Relaxed surfaces of YCu3O4 (Pm-3n)

Miller indices refer to the conventional cell with roughly a = 5.6 Å. A slab's termination, or an adsorbate's site, needn't be the most stable one. Unless it was free, the lattice is the bulk crystal's, which may come from another functional.

A (211) slab with N added as an adsorbate (48 Cu, 1 N, 64 O and 16 Y atoms), relaxed in RPBE with the first 88 atoms held:
129
Lattice="8.0716 0 0 0 19.7713 0 0 0 24.6203" pbc="T T F"
O 6.134 2.311 6.583
O 1.938 7.254 6.583
O 6.134 12.196 6.583
O 1.938 17.139 6.583
Cu 4.973 0.875 6.988
Cu 3.099 5.818 6.988
Cu 4.973 10.761 6.988
Cu 3.099 15.703 6.988
Cu 5.999 4.096 7.432
Cu 2.073 9.038 7.432
Cu 5.999 13.981 7.432
Cu 2.073 18.924 7.432
O 4.005 4.228 7.59
O 8.004 4.151 7.612
O 0.067 9.094 7.612
O 4.067 9.171 7.59
O 8.004 14.037 7.612
O 4.005 14.114 7.59
O 0.067 18.98 7.612
O 4.067 19.057 7.59
Y 7.899 1.631 7.713
Y 0.173 6.574 7.713
Y 7.899 11.516 7.713
Y 0.173 16.459 7.713
Cu 3.117 2.538 7.944
Cu 4.955 7.481 7.944
Cu 3.117 12.424 7.944
Cu 4.955 17.367 7.944
O 2.074 0.968 8.394
O 5.997 5.911 8.394
O 2.074 10.854 8.394
O 5.997 15.797 8.394
O 6.088 0.784 8.891
O 1.983 5.727 8.891
O 6.088 10.67 8.891
O 1.983 15.613 8.891
Cu 1.009 4.119 9.313
Cu 7.063 9.062 9.313
Cu 1.009 14.005 9.313
Cu 7.063 18.948 9.313
Y 4.036 0 9.895
O 0 2.471 9.895
O 4.036 2.471 9.895
Cu 6.054 2.471 9.895
Y 4.036 4.943 9.895
O 0 7.414 9.895
Cu 2.018 7.414 9.895
O 4.036 7.414 9.895
Y 4.036 9.886 9.895
O 0 12.357 9.895
O 4.036 12.357 9.895
Cu 6.054 12.357 9.895
Y 4.036 14.828 9.895
O 0 17.3 9.895
Cu 2.018 17.3 9.895
O 4.036 17.3 9.895
Cu 1.009 0.824 10.478
Cu 7.063 5.767 10.478
Cu 1.009 10.709 10.478
Cu 7.063 15.652 10.478
O 2.018 4.119 11.06
O 6.054 4.119 11.06
O 2.018 9.062 11.06
O 6.054 9.062 11.06
O 2.018 14.005 11.06
O 6.054 14.005 11.06
O 2.018 18.948 11.06
O 6.054 18.948 11.06
Cu 3.027 2.471 11.643
Cu 5.045 7.414 11.643
Cu 3.027 12.357 11.643
Cu 5.045 17.3 11.643
O 0 0.824 12.225
O 4.036 0.824 12.225
Cu 6.054 0.824 12.225
Y 0 3.295 12.225
O 0 5.767 12.225
Cu 2.018 5.767 12.225
O 4.036 5.767 12.225
Y 0 8.238 12.225
O 0 10.709 12.225
O 4.036 10.709 12.225
Cu 6.054 10.709 12.225
Y 0 13.181 12.225
O 0 15.652 12.225
Cu 2.018 15.652 12.225
O 4.036 15.652 12.225
Y 0 18.124 12.225
Cu 5.026 4.164 12.814
Cu 3.06 9.107 12.817
Cu 4.999 14.029 12.805
Cu 3.072 18.97 12.805
O 6.04 2.549 13.217
O 2.078 7.484 13.214
O 5.994 12.417 13.222
O 2.076 17.356 13.215
O 6.025 7.504 13.475
O 1.957 12.225 13.725
O 6.101 17.141 13.71
O 2.013 2.287 13.826
Cu 0.969 0.701 14.208
Cu 6.95 6.044 14.235
Cu 0.911 10.659 14.181
Cu 7.149 15.585 14.176
Y 4.284 1.723 14.413
Y 3.807 6.63 14.419
Y 4.203 11.585 14.423
Y 3.846 16.501 14.414
O 4.026 4.122 14.533
O 0.012 8.976 14.531
O 8.041 13.904 14.532
O 3.95 13.993 14.522
O 0.027 18.809 14.522
O 4.114 18.892 14.501
O 4.065 9.103 14.554
Cu 6.079 9.179 14.661
Cu 1.953 14.034 14.694
Cu 6.096 18.916 14.688
Cu 2.014 4.08 14.773
N 0.084 3.745 14.945
Cu 0.923 17.233 15.144
Cu 0.912 7.396 15.151
Cu 7.132 12.334 15.15
Cu 7.321 2.123 15.389
O 7.416 4.695 15.453
O 2.074 5.915 15.5
O 5.955 0.87 15.591
O 5.962 10.924 15.579
O 2.086 15.812 15.55

A (211) slab with N added as an adsorbate (48 Cu, 1 N, 64 O and 16 Y atoms), relaxed in RPBE with the first 88 atoms held:
129
Lattice="8.0716 0 0 0 19.7713 0 0 0 24.6203" pbc="T T F"
O 6.134 2.311 6.583
O 1.938 7.254 6.583
O 6.134 12.196 6.583
O 1.938 17.139 6.583
Cu 4.973 0.875 6.988
Cu 3.099 5.818 6.988
Cu 4.973 10.761 6.988
Cu 3.099 15.703 6.988
Cu 5.999 4.096 7.432
Cu 2.073 9.038 7.432
Cu 5.999 13.981 7.432
Cu 2.073 18.924 7.432
O 4.005 4.228 7.59
O 8.004 4.151 7.612
O 0.067 9.094 7.612
O 4.067 9.171 7.59
O 8.004 14.037 7.612
O 4.005 14.114 7.59
O 0.067 18.98 7.612
O 4.067 19.057 7.59
Y 7.899 1.631 7.713
Y 0.173 6.574 7.713
Y 7.899 11.516 7.713
Y 0.173 16.459 7.713
Cu 3.117 2.538 7.944
Cu 4.955 7.481 7.944
Cu 3.117 12.424 7.944
Cu 4.955 17.367 7.944
O 2.074 0.968 8.394
O 5.997 5.911 8.394
O 2.074 10.854 8.394
O 5.997 15.797 8.394
O 6.088 0.784 8.891
O 1.983 5.727 8.891
O 6.088 10.67 8.891
O 1.983 15.613 8.891
Cu 1.009 4.119 9.313
Cu 7.063 9.062 9.313
Cu 1.009 14.005 9.313
Cu 7.063 18.948 9.313
Y 4.036 0 9.895
O 0 2.471 9.895
O 4.036 2.471 9.895
Cu 6.054 2.471 9.895
Y 4.036 4.943 9.895
O 0 7.414 9.895
Cu 2.018 7.414 9.895
O 4.036 7.414 9.895
Y 4.036 9.886 9.895
O 0 12.357 9.895
O 4.036 12.357 9.895
Cu 6.054 12.357 9.895
Y 4.036 14.828 9.895
O 0 17.3 9.895
Cu 2.018 17.3 9.895
O 4.036 17.3 9.895
Cu 1.009 0.824 10.478
Cu 7.063 5.767 10.478
Cu 1.009 10.709 10.478
Cu 7.063 15.652 10.478
O 2.018 4.119 11.06
O 6.054 4.119 11.06
O 2.018 9.062 11.06
O 6.054 9.062 11.06
O 2.018 14.005 11.06
O 6.054 14.005 11.06
O 2.018 18.948 11.06
O 6.054 18.948 11.06
Cu 3.027 2.471 11.643
Cu 5.045 7.414 11.643
Cu 3.027 12.357 11.643
Cu 5.045 17.3 11.643
O 0 0.824 12.225
O 4.036 0.824 12.225
Cu 6.054 0.824 12.225
Y 0 3.295 12.225
O 0 5.767 12.225
Cu 2.018 5.767 12.225
O 4.036 5.767 12.225
Y 0 8.238 12.225
O 0 10.709 12.225
O 4.036 10.709 12.225
Cu 6.054 10.709 12.225
Y 0 13.181 12.225
O 0 15.652 12.225
Cu 2.018 15.652 12.225
O 4.036 15.652 12.225
Y 0 18.124 12.225
Cu 5.034 4.16 12.82
Cu 3.062 9.107 12.809
Cu 4.997 14.029 12.808
Cu 3.062 18.956 12.789
O 6.043 2.538 13.238
O 2.091 7.482 13.207
O 5.992 12.415 13.22
O 2.047 17.355 13.211
O 6.091 7.374 13.653
O 1.962 12.233 13.709
O 6.095 17.133 13.673
O 1.857 2.397 13.828
Cu 0.828 0.79 14.246
Cu 7.228 5.929 14.242
Cu 0.927 10.669 14.174
Cu 7.141 15.581 14.16
Y 4.225 1.778 14.392
Y 3.876 6.675 14.395
Y 4.213 11.58 14.42
Y 3.822 16.482 14.414
O 4.028 4.127 14.54
O 0.041 8.992 14.538
O 4.097 9.088 14.53
O 8.035 13.9 14.529
O 3.943 13.988 14.53
O 4.062 18.817 14.475
O 8.041 18.838 14.535
Cu 1.996 4.258 14.713
Cu 6.11 9.148 14.696
Cu 1.943 14.034 14.692
Cu 6.025 18.883 14.674
N 0.028 4.362 14.806
Cu 0.889 17.257 15.143
Cu 0.971 7.452 15.179
Cu 7.136 12.328 15.15
O 2.05 15.822 15.539
O 5.751 0.777 15.632
O 2.144 6.018 15.578
O 5.971 10.912 15.572
Cu 7.107 2.001 15.767
O 7.682 3.773 15.882

A (211) slab (48 Cu, 64 O and 16 Y atoms), relaxed in RPBE with the first 88 atoms held:
128
Lattice="8.0716 0 0 0 19.7713 0 0 0 24.6203" pbc="T T F"
O 6.134 2.311 6.583
O 1.938 7.254 6.583
O 6.134 12.196 6.583
O 1.938 17.139 6.583
Cu 4.973 0.875 6.988
Cu 3.099 5.818 6.988
Cu 4.973 10.761 6.988
Cu 3.099 15.703 6.988
Cu 5.999 4.096 7.432
Cu 2.073 9.038 7.432
Cu 5.999 13.981 7.432
Cu 2.073 18.924 7.432
O 4.005 4.228 7.59
O 8.004 4.151 7.612
O 0.067 9.094 7.612
O 4.067 9.171 7.59
O 8.004 14.037 7.612
O 4.005 14.114 7.59
O 0.067 18.98 7.612
O 4.067 19.057 7.59
Y 7.899 1.631 7.713
Y 0.173 6.574 7.713
Y 7.899 11.516 7.713
Y 0.173 16.459 7.713
Cu 3.117 2.538 7.944
Cu 4.955 7.481 7.944
Cu 3.117 12.424 7.944
Cu 4.955 17.367 7.944
O 2.074 0.968 8.394
O 5.997 5.911 8.394
O 2.074 10.854 8.394
O 5.997 15.797 8.394
O 6.088 0.784 8.891
O 1.983 5.727 8.891
O 6.088 10.67 8.891
O 1.983 15.613 8.891
Cu 1.009 4.119 9.313
Cu 7.063 9.062 9.313
Cu 1.009 14.005 9.313
Cu 7.063 18.948 9.313
Y 4.036 0 9.895
O 0 2.471 9.895
O 4.036 2.471 9.895
Cu 6.054 2.471 9.895
Y 4.036 4.943 9.895
O 0 7.414 9.895
Cu 2.018 7.414 9.895
O 4.036 7.414 9.895
Y 4.036 9.886 9.895
O 0 12.357 9.895
O 4.036 12.357 9.895
Cu 6.054 12.357 9.895
Y 4.036 14.828 9.895
O 0 17.3 9.895
Cu 2.018 17.3 9.895
O 4.036 17.3 9.895
Cu 1.009 0.824 10.478
Cu 7.063 5.767 10.478
Cu 1.009 10.709 10.478
Cu 7.063 15.652 10.478
O 2.018 4.119 11.06
O 6.054 4.119 11.06
O 2.018 9.062 11.06
O 6.054 9.062 11.06
O 2.018 14.005 11.06
O 6.054 14.005 11.06
O 2.018 18.948 11.06
O 6.054 18.948 11.06
Cu 3.027 2.471 11.643
Cu 5.045 7.414 11.643
Cu 3.027 12.357 11.643
Cu 5.045 17.3 11.643
O 0 0.824 12.225
O 4.036 0.824 12.225
Cu 6.054 0.824 12.225
Y 0 3.295 12.225
O 0 5.767 12.225
Cu 2.018 5.767 12.225
O 4.036 5.767 12.225
Y 0 8.238 12.225
O 0 10.709 12.225
O 4.036 10.709 12.225
Cu 6.054 10.709 12.225
Y 0 13.181 12.225
O 0 15.652 12.225
Cu 2.018 15.652 12.225
O 4.036 15.652 12.225
Y 0 18.124 12.225
Cu 4.999 4.145 12.806
Cu 3.073 9.088 12.807
Cu 4.999 14.031 12.807
Cu 3.073 18.974 12.807
O 5.994 2.533 13.22
O 2.077 7.476 13.22
O 5.994 12.419 13.22
O 2.077 17.362 13.22
O 1.965 2.33 13.733
O 6.106 7.274 13.731
O 1.966 12.216 13.733
O 6.106 17.159 13.732
Cu 0.919 0.764 14.181
Cu 7.152 5.706 14.18
Cu 0.919 10.649 14.181
Cu 7.152 15.592 14.18
Y 4.219 1.684 14.415
Y 3.852 6.627 14.414
Y 4.219 11.57 14.414
Y 3.853 16.513 14.414
O 8.043 4.016 14.53
O 3.955 4.107 14.523
O 0.028 8.959 14.53
O 4.117 9.05 14.523
O 8.043 13.902 14.53
O 3.955 13.993 14.523
O 0.028 18.845 14.53
O 4.116 18.935 14.523
Cu 1.958 4.15 14.694
Cu 6.113 9.094 14.694
Cu 1.958 14.036 14.694
Cu 6.113 18.979 14.695
Cu 7.143 2.431 15.137
Cu 0.928 7.373 15.137
Cu 7.143 12.316 15.137
Cu 0.928 17.259 15.137
O 5.984 0.997 15.541
O 2.087 5.94 15.541
O 5.984 10.883 15.542
O 2.088 15.826 15.541

A (211) slab with O added as an adsorbate (48 Cu, 65 O and 16 Y atoms), relaxed in RPBE with the first 88 atoms held:
129
Lattice="8.0716 0 0 0 19.7713 0 0 0 24.6203" pbc="T T F"
O 6.134 2.311 6.583
O 1.938 7.254 6.583
O 6.134 12.196 6.583
O 1.938 17.139 6.583
Cu 4.973 0.875 6.988
Cu 3.099 5.818 6.988
Cu 4.973 10.761 6.988
Cu 3.099 15.703 6.988
Cu 5.999 4.096 7.432
Cu 2.073 9.038 7.432
Cu 5.999 13.981 7.432
Cu 2.073 18.924 7.432
O 4.005 4.228 7.59
O 8.004 4.151 7.612
O 0.067 9.094 7.612
O 4.067 9.171 7.59
O 8.004 14.037 7.612
O 4.005 14.114 7.59
O 0.067 18.98 7.612
O 4.067 19.057 7.59
Y 7.899 1.631 7.713
Y 0.173 6.574 7.713
Y 7.899 11.516 7.713
Y 0.173 16.459 7.713
Cu 3.117 2.538 7.944
Cu 4.955 7.481 7.944
Cu 3.117 12.424 7.944
Cu 4.955 17.367 7.944
O 2.074 0.968 8.394
O 5.997 5.911 8.394
O 2.074 10.854 8.394
O 5.997 15.797 8.394
O 6.088 0.784 8.891
O 1.983 5.727 8.891
O 6.088 10.67 8.891
O 1.983 15.613 8.891
Cu 1.009 4.119 9.313
Cu 7.063 9.062 9.313
Cu 1.009 14.005 9.313
Cu 7.063 18.948 9.313
Y 4.036 0 9.895
O 0 2.471 9.895
O 4.036 2.471 9.895
Cu 6.054 2.471 9.895
Y 4.036 4.943 9.895
O 0 7.414 9.895
Cu 2.018 7.414 9.895
O 4.036 7.414 9.895
Y 4.036 9.886 9.895
O 0 12.357 9.895
O 4.036 12.357 9.895
Cu 6.054 12.357 9.895
Y 4.036 14.828 9.895
O 0 17.3 9.895
Cu 2.018 17.3 9.895
O 4.036 17.3 9.895
Cu 1.009 0.824 10.478
Cu 7.063 5.767 10.478
Cu 1.009 10.709 10.478
Cu 7.063 15.652 10.478
O 2.018 4.119 11.06
O 6.054 4.119 11.06
O 2.018 9.062 11.06
O 6.054 9.062 11.06
O 2.018 14.005 11.06
O 6.054 14.005 11.06
O 2.018 18.948 11.06
O 6.054 18.948 11.06
Cu 3.027 2.471 11.643
Cu 5.045 7.414 11.643
Cu 3.027 12.357 11.643
Cu 5.045 17.3 11.643
O 0 0.824 12.225
O 4.036 0.824 12.225
Cu 6.054 0.824 12.225
Y 0 3.295 12.225
O 0 5.767 12.225
Cu 2.018 5.767 12.225
O 4.036 5.767 12.225
Y 0 8.238 12.225
O 0 10.709 12.225
O 4.036 10.709 12.225
Cu 6.054 10.709 12.225
Y 0 13.181 12.225
O 0 15.652 12.225
Cu 2.018 15.652 12.225
O 4.036 15.652 12.225
Y 0 18.124 12.225
Cu 4.994 4.14 12.808
Cu 3.073 9.081 12.804
Cu 4.959 13.987 12.765
Cu 3.082 18.939 12.813
O 5.996 2.534 13.227
O 2.074 7.472 13.221
O 5.986 12.404 13.216
O 2.038 17.365 13.24
O 6.134 17.331 13.34
O 1.97 2.335 13.722
O 6.102 7.267 13.732
O 1.909 12.193 13.685
Cu 7.079 15.662 14.02
Cu 0.926 0.76 14.167
Cu 7.152 5.703 14.177
Cu 0.884 10.64 14.176
Y 4.225 1.645 14.423
Y 3.852 6.616 14.418
Y 4.204 11.532 14.42
O 3.872 13.855 14.437
O 8.05 4.017 14.525
O 3.954 4.118 14.519
O 0.019 8.946 14.535
O 4.11 9.037 14.525
O 8.049 13.905 14.457
O 0.059 18.831 14.515
O 4.146 18.984 14.491
Cu 1.926 13.986 14.619
Y 4.104 16.315 14.608
Cu 6.136 19.008 14.605
Cu 1.963 4.147 14.687
Cu 6.109 9.087 14.694
Cu 1.029 17.221 15.026
Cu 7.153 2.431 15.13
Cu 0.924 7.362 15.137
Cu 7.121 12.347 15.103
O 6.011 0.998 15.541
O 2.084 5.932 15.54
O 5.988 10.886 15.528
O 2.103 15.741 15.477
O 5.944 15.768 15.465

A (211) slab with O added as an adsorbate (48 Cu, 65 O and 16 Y atoms), relaxed in RPBE with the first 88 atoms held:
129
Lattice="8.0716 0 0 0 19.7713 0 0 0 24.6203" pbc="T T F"
O 6.134 2.311 6.583
O 1.938 7.254 6.583
O 6.134 12.196 6.583
O 1.938 17.139 6.583
Cu 4.973 0.875 6.988
Cu 3.099 5.818 6.988
Cu 4.973 10.761 6.988
Cu 3.099 15.703 6.988
Cu 5.999 4.096 7.432
Cu 2.073 9.038 7.432
Cu 5.999 13.981 7.432
Cu 2.073 18.924 7.432
O 4.005 4.228 7.59
O 8.004 4.151 7.612
O 0.067 9.094 7.612
O 4.067 9.171 7.59
O 8.004 14.037 7.612
O 4.005 14.114 7.59
O 0.067 18.98 7.612
O 4.067 19.057 7.59
Y 7.899 1.631 7.713
Y 0.173 6.574 7.713
Y 7.899 11.516 7.713
Y 0.173 16.459 7.713
Cu 3.117 2.538 7.944
Cu 4.955 7.481 7.944
Cu 3.117 12.424 7.944
Cu 4.955 17.367 7.944
O 2.074 0.968 8.394
O 5.997 5.911 8.394
O 2.074 10.854 8.394
O 5.997 15.797 8.394
O 6.088 0.784 8.891
O 1.983 5.727 8.891
O 6.088 10.67 8.891
O 1.983 15.613 8.891
Cu 1.009 4.119 9.313
Cu 7.063 9.062 9.313
Cu 1.009 14.005 9.313
Cu 7.063 18.948 9.313
Y 4.036 0 9.895
O 0 2.471 9.895
O 4.036 2.471 9.895
Cu 6.054 2.471 9.895
Y 4.036 4.943 9.895
O 0 7.414 9.895
Cu 2.018 7.414 9.895
O 4.036 7.414 9.895
Y 4.036 9.886 9.895
O 0 12.357 9.895
O 4.036 12.357 9.895
Cu 6.054 12.357 9.895
Y 4.036 14.828 9.895
O 0 17.3 9.895
Cu 2.018 17.3 9.895
O 4.036 17.3 9.895
Cu 1.009 0.824 10.478
Cu 7.063 5.767 10.478
Cu 1.009 10.709 10.478
Cu 7.063 15.652 10.478
O 2.018 4.119 11.06
O 6.054 4.119 11.06
O 2.018 9.062 11.06
O 6.054 9.062 11.06
O 2.018 14.005 11.06
O 6.054 14.005 11.06
O 2.018 18.948 11.06
O 6.054 18.948 11.06
Cu 3.027 2.471 11.643
Cu 5.045 7.414 11.643
Cu 3.027 12.357 11.643
Cu 5.045 17.3 11.643
O 0 0.824 12.225
O 4.036 0.824 12.225
Cu 6.054 0.824 12.225
Y 0 3.295 12.225
O 0 5.767 12.225
Cu 2.018 5.767 12.225
O 4.036 5.767 12.225
Y 0 8.238 12.225
O 0 10.709 12.225
O 4.036 10.709 12.225
Cu 6.054 10.709 12.225
Y 0 13.181 12.225
O 0 15.652 12.225
Cu 2.018 15.652 12.225
O 4.036 15.652 12.225
Y 0 18.124 12.225
Cu 5.018 4.135 12.822
Cu 3.083 9.064 12.817
Cu 4.991 14.028 12.811
Cu 3.087 18.964 12.786
O 1.935 2.371 13.128
O 6.015 2.528 13.234
O 2.075 7.452 13.249
O 5.989 12.419 13.223
O 2.066 17.365 13.209
O 6.092 7.26 13.734
O 1.952 12.213 13.736
O 6.124 17.183 13.68
Cu 0.956 0.979 14.156
Cu 7.136 5.679 14.186
Cu 0.908 10.642 14.179
Cu 7.154 15.61 14.161
Y 3.834 6.507 14.441
Y 4.207 11.555 14.415
Y 3.838 16.51 14.42
O 3.995 4.127 14.55
O 0.017 8.946 14.521
O 4.114 9.057 14.521
O 8.029 13.908 14.526
O 3.94 13.987 14.526
O 0.007 18.911 14.509
O 4.094 18.852 14.492
Y 3.934 1.752 14.561
O 7.975 3.988 14.587
Cu 6.078 19.005 14.646
Cu 6.099 9.077 14.682
Cu 1.942 14.044 14.689
Cu 6.969 2.431 15.069
Cu 0.916 7.354 15.133
Cu 7.133 12.312 15.122
Cu 0.903 17.316 15.112
Cu 1.895 3.996 15.228
O 5.854 0.985 15.498
O 5.984 10.87 15.527
O 2.048 15.852 15.512
O 1.984 2.025 15.576
O 2.048 5.92 15.586

A (211) slab with Cl added as an adsorbate (1 Cl, 48 Cu, 64 O and 16 Y atoms), relaxed in RPBE with the first 88 atoms held:
129
Lattice="8.0716 0 0 0 19.7713 0 0 0 24.6203" pbc="T T F"
O 6.134 2.311 6.583
O 1.938 7.254 6.583
O 6.134 12.196 6.583
O 1.938 17.139 6.583
Cu 4.973 0.875 6.988
Cu 3.099 5.818 6.988
Cu 4.973 10.761 6.988
Cu 3.099 15.703 6.988
Cu 5.999 4.096 7.432
Cu 2.073 9.038 7.432
Cu 5.999 13.981 7.432
Cu 2.073 18.924 7.432
O 4.005 4.228 7.59
O 8.004 4.151 7.612
O 0.067 9.094 7.612
O 4.067 9.171 7.59
O 8.004 14.037 7.612
O 4.005 14.114 7.59
O 0.067 18.98 7.612
O 4.067 19.057 7.59
Y 7.899 1.631 7.713
Y 0.173 6.574 7.713
Y 7.899 11.516 7.713
Y 0.173 16.459 7.713
Cu 3.117 2.538 7.944
Cu 4.955 7.481 7.944
Cu 3.117 12.424 7.944
Cu 4.955 17.367 7.944
O 2.074 0.968 8.394
O 5.997 5.911 8.394
O 2.074 10.854 8.394
O 5.997 15.797 8.394
O 6.088 0.784 8.891
O 1.983 5.727 8.891
O 6.088 10.67 8.891
O 1.983 15.613 8.891
Cu 1.009 4.119 9.313
Cu 7.063 9.062 9.313
Cu 1.009 14.005 9.313
Cu 7.063 18.948 9.313
Y 4.036 0 9.895
O 0 2.471 9.895
O 4.036 2.471 9.895
Cu 6.054 2.471 9.895
Y 4.036 4.943 9.895
O 0 7.414 9.895
Cu 2.018 7.414 9.895
O 4.036 7.414 9.895
Y 4.036 9.886 9.895
O 0 12.357 9.895
O 4.036 12.357 9.895
Cu 6.054 12.357 9.895
Y 4.036 14.828 9.895
O 0 17.3 9.895
Cu 2.018 17.3 9.895
O 4.036 17.3 9.895
Cu 1.009 0.824 10.478
Cu 7.063 5.767 10.478
Cu 1.009 10.709 10.478
Cu 7.063 15.652 10.478
O 2.018 4.119 11.06
O 6.054 4.119 11.06
O 2.018 9.062 11.06
O 6.054 9.062 11.06
O 2.018 14.005 11.06
O 6.054 14.005 11.06
O 2.018 18.948 11.06
O 6.054 18.948 11.06
Cu 3.027 2.471 11.643
Cu 5.045 7.414 11.643
Cu 3.027 12.357 11.643
Cu 5.045 17.3 11.643
O 0 0.824 12.225
O 4.036 0.824 12.225
Cu 6.054 0.824 12.225
Y 0 3.295 12.225
O 0 5.767 12.225
Cu 2.018 5.767 12.225
O 4.036 5.767 12.225
Y 0 8.238 12.225
O 0 10.709 12.225
O 4.036 10.709 12.225
Cu 6.054 10.709 12.225
Y 0 13.181 12.225
O 0 15.652 12.225
Cu 2.018 15.652 12.225
O 4.036 15.652 12.225
Y 0 18.124 12.225
Cu 5.082 4.194 12.784
Cu 3.078 9.066 12.824
Cu 4.992 14.026 12.809
Cu 3.096 18.954 12.788
O 6.006 2.537 13.18
O 5.989 12.415 13.222
O 2.053 17.359 13.213
O 1.967 2.335 13.256
O 2.072 7.434 13.259
O 6.066 7.372 13.644
O 6.112 17.146 13.629
O 1.956 12.255 13.69
Cu 0.926 0.811 14.077
Cu 7.032 5.761 14.104
Cu 7.141 15.592 14.141
Cu 0.902 10.715 14.157
Y 4.202 11.566 14.422
Y 3.828 16.473 14.426
Y 3.98 1.969 14.491
O 7.864 4.037 14.545
O 4.23 4.24 14.514
Y 3.853 6.535 14.493
O 4.107 9.125 14.524
O 8.063 9.063 14.494
O 8.025 13.907 14.527
O 3.938 13.985 14.529
O 4.106 18.742 14.451
O 8.012 18.837 14.47
Cu 6.033 18.948 14.585
Cu 6.081 9.153 14.671
Cu 1.936 14.044 14.683
Cu 6.964 2.408 15.053
Cu 7.121 12.335 15.144
Cu 0.871 17.268 15.095
Cu 1.032 7.715 15.296
O 5.811 0.959 15.367
Cu 1.058 5.088 15.418
O 2.028 15.828 15.518
O 5.965 10.914 15.569
O 2.229 6.412 15.953
Cl 1.952 1.234 16.166

A (211) slab with O added as an adsorbate (48 Cu, 65 O and 16 Y atoms), relaxed in RPBE with the first 88 atoms held:
129
Lattice="8.0716 0 0 0 19.7713 0 0 0 24.6203" pbc="T T F"
O 6.134 2.311 6.583
O 1.938 7.254 6.583
O 6.134 12.196 6.583
O 1.938 17.139 6.583
Cu 4.973 0.875 6.988
Cu 3.099 5.818 6.988
Cu 4.973 10.761 6.988
Cu 3.099 15.703 6.988
Cu 5.999 4.096 7.432
Cu 2.073 9.038 7.432
Cu 5.999 13.981 7.432
Cu 2.073 18.924 7.432
O 4.005 4.228 7.59
O 8.004 4.151 7.612
O 0.067 9.094 7.612
O 4.067 9.171 7.59
O 8.004 14.037 7.612
O 4.005 14.114 7.59
O 0.067 18.98 7.612
O 4.067 19.057 7.59
Y 7.899 1.631 7.713
Y 0.173 6.574 7.713
Y 7.899 11.516 7.713
Y 0.173 16.459 7.713
Cu 3.117 2.538 7.944
Cu 4.955 7.481 7.944
Cu 3.117 12.424 7.944
Cu 4.955 17.367 7.944
O 2.074 0.968 8.394
O 5.997 5.911 8.394
O 2.074 10.854 8.394
O 5.997 15.797 8.394
O 6.088 0.784 8.891
O 1.983 5.727 8.891
O 6.088 10.67 8.891
O 1.983 15.613 8.891
Cu 1.009 4.119 9.313
Cu 7.063 9.062 9.313
Cu 1.009 14.005 9.313
Cu 7.063 18.948 9.313
Y 4.036 0 9.895
O 0 2.471 9.895
O 4.036 2.471 9.895
Cu 6.054 2.471 9.895
Y 4.036 4.943 9.895
O 0 7.414 9.895
Cu 2.018 7.414 9.895
O 4.036 7.414 9.895
Y 4.036 9.886 9.895
O 0 12.357 9.895
O 4.036 12.357 9.895
Cu 6.054 12.357 9.895
Y 4.036 14.828 9.895
O 0 17.3 9.895
Cu 2.018 17.3 9.895
O 4.036 17.3 9.895
Cu 1.009 0.824 10.478
Cu 7.063 5.767 10.478
Cu 1.009 10.709 10.478
Cu 7.063 15.652 10.478
O 2.018 4.119 11.06
O 6.054 4.119 11.06
O 2.018 9.062 11.06
O 6.054 9.062 11.06
O 2.018 14.005 11.06
O 6.054 14.005 11.06
O 2.018 18.948 11.06
O 6.054 18.948 11.06
Cu 3.027 2.471 11.643
Cu 5.045 7.414 11.643
Cu 3.027 12.357 11.643
Cu 5.045 17.3 11.643
O 0 0.824 12.225
O 4.036 0.824 12.225
Cu 6.054 0.824 12.225
Y 0 3.295 12.225
O 0 5.767 12.225
Cu 2.018 5.767 12.225
O 4.036 5.767 12.225
Y 0 8.238 12.225
O 0 10.709 12.225
O 4.036 10.709 12.225
Cu 6.054 10.709 12.225
Y 0 13.181 12.225
O 0 15.652 12.225
Cu 2.018 15.652 12.225
O 4.036 15.652 12.225
Y 0 18.124 12.225
Cu 5.096 4.214 12.784
Cu 3.113 9.021 12.778
Cu 4.985 13.993 12.817
Cu 3.09 18.972 12.816
O 6.002 2.533 13.15
O 6.035 12.42 13.238
O 2.065 17.365 13.22
O 2.072 7.42 13.251
O 1.929 12.392 13.344
O 2.018 2.252 13.445
O 6.161 7.346 13.592
O 6.13 17.178 13.672
Cu 0.976 10.762 13.992
Cu 0.975 0.751 14.056
Cu 7.077 5.732 14.101
Cu 7.15 15.603 14.151
Y 4.152 1.965 14.397
O 4.199 8.943 14.435
O 0.01 9.083 14.43
Y 3.842 16.478 14.425
O 4.283 4.239 14.525
Y 3.861 6.552 14.497
O 8.002 13.899 14.517
O 3.918 14.015 14.496
O 4.113 18.82 14.505
O 0.01 18.885 14.513
O 7.93 4.018 14.563
Cu 6.127 9.107 14.591
Y 3.947 11.381 14.609
Cu 1.927 14.075 14.611
Cu 6.069 18.987 14.643
Cu 7.014 12.308 15.035
Cu 7.084 2.398 15.142
Cu 0.911 17.291 15.113
Cu 1.073 7.788 15.298
Cu 1.094 5.121 15.419
O 5.876 0.992 15.458
O 2.092 10.806 15.453
O 5.938 10.835 15.502
O 2.045 15.845 15.529
O 2.246 6.452 15.96
